Relaxed surfaces of SrBe3O4 (P-62c)

Miller indices refer to the conventional cell with roughly a = 4.6 Å, c = 8.9 Å. A slab's termination, or an adsorbate's site, needn't be the most stable one. Unless it was free, the lattice is the bulk crystal's, which may come from another functional.

A (0001) slab (12 Be, 16 O and 4 Sr atoms), relaxed in r2SCAN with the first 16 atoms held:
32
Lattice="4.587 0 0 -2.2935 3.9725 0 0 0 31.6397" pbc="T T F"
Be 2.294 1.324 12.159
Be 0 0 12.793
O 1.534 0 12.793
O -0.767 1.328 12.793
O 1.527 2.644 12.793
Be 0 2.648 13.427
Sr 2.294 1.324 15.022
O 0 2.648 15.022
Be 0 2.648 16.617
Be 0 0 17.252
O 1.534 0 17.252
O -0.767 1.328 17.252
O 1.527 2.644 17.252
Be 2.294 1.324 17.886
O 2.294 1.324 19.481
Sr 0 2.648 19.481
Be 0 2.648 8.005
Be 0 0 8.242
O -0.74 1.342 8.324
O 1.501 2.66 8.324
O -0.761 3.942 8.324
Be 2.294 1.324 8.86
O 2.294 1.324 10.545
Sr 0 2.648 10.627
Be 2.294 1.324 21.066
Be 0 0 21.715
O 1.535 0.006 21.712
O 3.814 1.327 21.712
O 1.531 2.64 21.712
Be 0 2.648 22.382
Sr 2.294 1.324 23.868
O 0 2.648 23.969

A (10-10) slab (18 Be, 24 O and 6 Sr atoms), relaxed in r2SCAN:
48
Lattice="4.587 0 0 0 8.9173 0 0 0 26.0019" pbc="T T F"
O 1.415 0.35 7.73
O 1.415 4.108 7.73
Sr 4.449 2.229 7.794
Be 0.333 5.187 8.064
O 0.438 6.688 8.12
Be 0.333 8.189 8.064
Be 2.259 0.054 8.968
Be 2.259 4.405 8.968
O 3.796 4.483 8.994
O 3.796 8.893 8.994
Be 4.554 0.629 10.342
O 4.52 2.229 10.323
Be 4.554 3.83 10.342
O 1.497 4.465 10.347
O 1.497 8.911 10.347
Sr 4.535 6.688 10.514
O 3.776 0.017 11.67
Sr 2.242 2.229 11.657
O 3.776 4.442 11.67
Be 2.248 5.089 11.677
O 2.26 6.688 11.744
Be 2.248 8.287 11.677
O 1.483 0 13.001
Be 4.54 0 13.001
O 1.483 4.459 13.001
Be 4.54 4.459 13.001
Be 2.248 0.63 14.325
O 2.26 2.229 14.258
Be 2.248 3.828 14.325
O 3.776 4.475 14.332
Sr 2.242 6.688 14.345
O 3.776 8.901 14.332
Sr 4.535 2.229 15.488
O 1.497 0.007 15.655
O 1.497 4.452 15.655
Be 4.554 5.087 15.66
O 4.52 6.688 15.679
Be 4.554 8.289 15.66
O 3.796 0.024 17.008
O 3.796 4.434 17.008
Be 2.259 4.513 17.034
Be 2.259 8.863 17.034
Be 0.333 0.728 17.938
O 0.438 2.229 17.882
Be 0.333 3.73 17.938
Sr 4.449 6.688 18.208
O 1.415 4.809 18.272
O 1.415 8.567 18.272

A (10-11) slab (36 Be, 48 O and 12 Sr atoms), relaxed in r2SCAN:
96
Lattice="4.587 0 0 0 19.5242 0 0 0 26.2861" pbc="T T F"
O 1.584 19.449 7.646
Be 0.219 19.497 8.006
Sr 2.221 16.986 8.082
Sr 4.53 7.195 8.152
O 3.947 4.904 8.413
O 1.644 14.701 8.435
O 1.361 9.173 8.846
Be 2.514 5.152 8.858
Be 0.212 14.948 8.875
O 3.791 19.047 8.938
O 2.154 6.652 9.08
O 4.411 16.454 9.056
Be 2.274 0.112 9.153
Be 0.081 4.074 9.461
O 1.621 4.093 9.542
Be 0.151 9.8 9.499
Be 2.381 13.885 9.484
O 3.923 13.88 9.568
Be 2.154 8.142 9.761
Be 4.53 17.833 9.877
O 2.205 1.377 10.051
O 3.722 8.65 10.051
O 4.583 11.169 10.105
O 1.49 18.317 10.066
Be 2.324 2.912 10.439
Be 0.07 12.722 10.475
O 3.886 3.447 10.669
O 1.61 13.269 10.702
Sr 2.333 10.771 11.032
Sr 4.554 0.973 11.103
O 1.447 8.111 11.284
Be 4.502 8.112 11.294
Be 2.243 17.868 11.325
O 3.783 17.856 11.326
Sr 2.236 5.532 11.687
Sr 4.549 15.298 11.751
O 1.565 3.097 11.973
O 3.879 12.881 11.989
Be 0.005 3.575 12.16
Be 2.317 13.355 12.193
O 3.748 7.605 12.516
O 1.472 17.388 12.567
O 4.498 5.049 12.811
Be 2.221 8.176 12.757
Be 4.526 17.944 12.814
O 2.226 14.816 12.867
Be 2.315 2.456 13.143
O 3.856 2.456 13.143
Be 0.05 12.218 13.143
O 1.587 12.218 13.143
O 2.226 9.62 13.419
Be 4.526 6.493 13.472
Be 2.221 16.261 13.53
O 4.498 19.388 13.475
O 1.472 7.049 13.719
O 3.748 16.832 13.77
Be 0.005 1.337 14.126
Be 2.317 11.082 14.093
O 1.565 1.816 14.313
O 3.879 11.556 14.297
Sr 4.549 9.139 14.536
Sr 2.236 18.905 14.599
Be 2.243 6.569 14.961
O 3.783 6.581 14.961
O 1.447 16.326 15.002
Be 4.502 16.325 14.992
Sr 4.554 3.94 15.183
Sr 2.333 13.666 15.254
O 3.886 1.466 15.617
O 1.61 11.168 15.585
Be 2.324 2.001 15.847
Be 0.07 11.715 15.811
O 2.205 3.535 16.235
O 1.49 6.119 16.22
O 4.583 13.268 16.181
O 3.722 15.787 16.236
Be 4.53 6.604 16.409
Be 2.154 16.295 16.525
O 1.621 0.82 16.744
O 3.923 10.557 16.719
Be 0.081 0.839 16.825
Be 2.381 10.551 16.802
Be 0.151 14.637 16.787
Be 2.274 4.8 17.133
O 4.411 7.983 17.231
O 2.154 17.784 17.206
O 3.791 5.39 17.348
Be 0.212 9.488 17.411
O 1.361 15.264 17.44
Be 2.514 19.285 17.428
O 3.947 0.009 17.874
O 1.644 9.736 17.851
Sr 4.53 17.241 18.134
Sr 2.221 7.451 18.205
Be 0.219 4.94 18.28
O 1.584 4.988 18.64

A (10-12) slab (24 Be, 32 O and 8 Sr atoms), relaxed in r2SCAN with the first 25 atoms held:
64
Lattice="4.587 0 0 0 11.9432 0 0 0 27.2641" pbc="T T F"
O 1.527 1.57 11.648
O 3.82 7.542 11.648
Be 0 2.041 12.073
Sr 2.294 4.113 12.146
O 0 10.084 12.146
Be 2.294 0.686 12.64
O 3.828 0.686 12.64
Be 0 6.658 12.64
O 1.534 6.658 12.64
O 0 3.232 13.134
Sr 2.294 9.203 13.134
Be 0 11.275 13.207
O 3.82 5.774 13.632
O 1.527 11.746 13.632
Be 2.294 6.251 14.051
Be 0 4.423 14.195
O 1.527 4.899 14.614
O 3.82 10.871 14.614
Be 2.294 11.342 15.04
Sr 0 1.47 15.112
O 2.294 7.442 15.112
Be 2.294 4.015 15.606
O 3.828 4.015 15.606
Be 0 9.987 15.606
O 1.534 9.987 15.606
O 3.845 11.147 7.858
Be 4.586 10.02 8.428
Be 2.463 11.43 8.365
O 1.523 10.125 8.647
O 3.93 4.457 8.857
O 2.239 0.652 9.332
Sr 4.576 6.682 9.294
Be 2.516 4.564 9.377
Be 0.064 3.37 9.629
O 3.853 9.13 9.551
Be 2.305 9.233 9.605
O 1.601 3.374 9.729
O 2.207 5.927 10.107
Sr 0.024 0.062 10.165
Be 2.321 1.962 10.197
O 3.857 2.456 10.633
O 1.542 8.428 10.675
Be 0.018 8.906 11.075
Be 2.278 7.092 11.235
Sr 0 6.688 16.036
O 2.264 0.649 16.077
Be 2.312 8.65 16.193
O 3.854 8.995 16.48
O 1.54 3.192 16.683
Be 4.57 3.648 17.021
Be 2.313 1.752 17.187
O 3.848 2.191 17.602
O 1.588 8.291 17.631
Be 0.032 8.853 17.984
O 4.441 4.751 18.18
Sr 2.239 10.776 18.163
Be 0.233 1.383 18.347
O 3.918 7.382 18.538
Be 2.377 7.35 18.597
O 4.543 10.29 18.649
O 1.63 1.365 18.659
Be 0.215 6.16 18.841
Sr 2.242 3.982 18.988
O 1.649 6.224 19.338

A (10-13) slab (60 Be, 80 O and 20 Sr atoms), relaxed in r2SCAN:
160
Lattice="4.587 0 0 0 29.7687 0 0 0 27.2997" pbc="T T F"
O 1.632 0.183 7.803
Be 0.253 29.648 7.864
O 1.624 6.984 8.23
O 4.507 3.026 8.264
O 3.949 21.911 8.312
O 2.285 17.938 8.381
O 3.865 28.74 8.495
Sr 2.206 2.435 8.554
Sr 4.58 17.304 8.717
Be 2.354 5.788 8.832
Be 0.213 6.986 8.785
O 1.51 13.938 8.786
O 3.888 5.763 8.917
Be 0.095 20.711 8.903
Be 2.533 21.917 8.855
O 1.629 20.688 8.986
Be 0.004 27.486 9.013
Be 2.324 29.109 8.977
Sr 2.245 9.072 9.075
Be 2.246 12.676 9.054
Sr 4.557 24.002 9.14
Be 0.006 4.258 9.195
O 1.502 27.636 9.234
Be 2.349 19.19 9.271
O 3.765 12.792 9.38
Be 0.137 14.055 9.371
O 1.568 4.737 9.672
O 4.482 8.243 9.698
O 3.898 19.656 9.74
O 1.507 11.474 9.758
O 2.201 23.178 9.756
Be 4.558 11.597 9.95
O 3.818 26.454 9.85
Be 2.273 26.544 9.975
O 2.368 0.11 10.417
O 4.507 15.161 10.429
O 3.846 3.827 10.692
O 3.79 10.577 10.788
O 1.555 18.771 10.776
O 1.518 25.525 10.832
Be 2.28 4.074 10.989
Be 4.534 9.13 11.047
Be 4.584 19.037 11.083
Be 2.255 24.077 11.106
O 1.556 2.599 11.245
Be 2.251 10.957 11.231
Sr 2.316 14.328 11.187
Sr 0.059 29.12 11.193
Be 0.021 2.668 11.285
Be 4.572 25.874 11.304
Be 2.305 17.617 11.378
O 3.84 17.579 11.378
Sr 4.544 5.998 11.478
O 1.495 9.497 11.527
Be 2.332 1.225 11.576
Sr 2.254 20.953 11.558
O 3.806 24.426 11.566
Be 4.578 16.197 11.682
O 3.84 1.617 12.131
O 1.524 16.539 12.185
O 2.13 4.998 12.325
O 3.79 8.428 12.324
Be 2.257 8.451 12.372
O 4.438 19.976 12.395
O 1.507 23.379 12.385
Be 4.561 23.398 12.439
O 2.152 11.981 12.456
O 4.494 26.871 12.534
O 1.535 0.623 12.963
O 3.81 15.55 13.033
O 1.494 7.445 13.232
O 3.79 22.411 13.314
Be 4.572 0.969 13.438
Sr 4.543 10.844 13.364
Be 2.235 5.991 13.539
Be 2.249 15.876 13.501
Sr 2.27 25.792 13.458
O 1.527 14.375 13.65
Be 4.577 14.375 13.65
Be 4.53 20.957 13.618
Be 2.305 29.259 13.65
O 3.844 29.259 13.65
Be 4.53 7.793 13.682
Sr 2.27 2.958 13.841
Be 2.249 12.874 13.798
Be 2.235 22.759 13.761
Sr 4.543 17.906 13.936
Be 4.572 27.781 13.861
O 3.79 6.338 13.986
O 1.494 21.305 14.068
O 3.81 13.199 14.267
O 1.535 28.127 14.337
O 4.494 1.878 14.766
O 2.152 16.768 14.843
O 1.507 5.37 14.915
Be 4.561 5.351 14.861
O 4.438 8.774 14.905
Be 2.257 20.299 14.927
O 3.79 20.321 14.976
O 2.13 23.752 14.975
O 1.524 12.21 15.115
O 3.84 27.133 15.169
Be 4.578 12.553 15.618
O 3.806 4.324 15.733
Sr 2.254 7.797 15.742
Be 2.332 27.525 15.724
O 1.495 19.253 15.772
Sr 4.544 22.751 15.821
Be 2.305 11.133 15.922
O 3.84 11.171 15.921
Be 4.572 2.876 15.995
Be 0.021 26.082 16.015
Sr 2.316 14.422 16.113
Be 2.251 17.793 16.069
O 1.556 26.151 16.055
Sr 0.059 29.399 16.106
Be 2.255 4.673 16.194
Be 4.584 9.713 16.216
Be 4.534 19.62 16.253
Be 2.28 24.676 16.311
O 1.518 3.225 16.467
O 1.555 9.979 16.524
O 3.79 18.172 16.512
O 3.846 24.923 16.607
O 4.507 13.589 16.871
O 2.368 28.64 16.883
Be 2.273 2.206 17.325
Be 4.558 17.153 17.35
O 3.818 2.296 17.449
O 2.201 5.571 17.544
O 1.507 17.276 17.541
O 3.898 9.094 17.559
O 4.482 20.507 17.602
O 1.568 24.013 17.628
Be 0.137 14.695 17.929
O 3.765 15.958 17.92
Be 2.349 9.56 18.029
O 1.502 1.114 18.066
Be 0.006 24.492 18.105
Sr 4.557 4.748 18.16
Be 2.246 16.073 18.246
Sr 2.245 19.678 18.224
Be 0.004 1.264 18.287
O 1.629 8.062 18.314
Be 2.324 29.41 18.323
Be 2.533 6.833 18.444
Be 0.095 8.039 18.397
O 3.888 22.987 18.383
O 1.51 14.812 18.514
Be 0.213 21.764 18.514
Be 2.354 22.961 18.468
Sr 4.58 11.445 18.582
Sr 2.206 26.315 18.746
O 3.865 0.01 18.804
O 2.285 10.812 18.919
O 3.949 6.839 18.988
O 4.507 25.724 19.035
O 1.624 21.766 19.07
Be 0.253 28.87 19.436
O 1.632 28.567 19.497
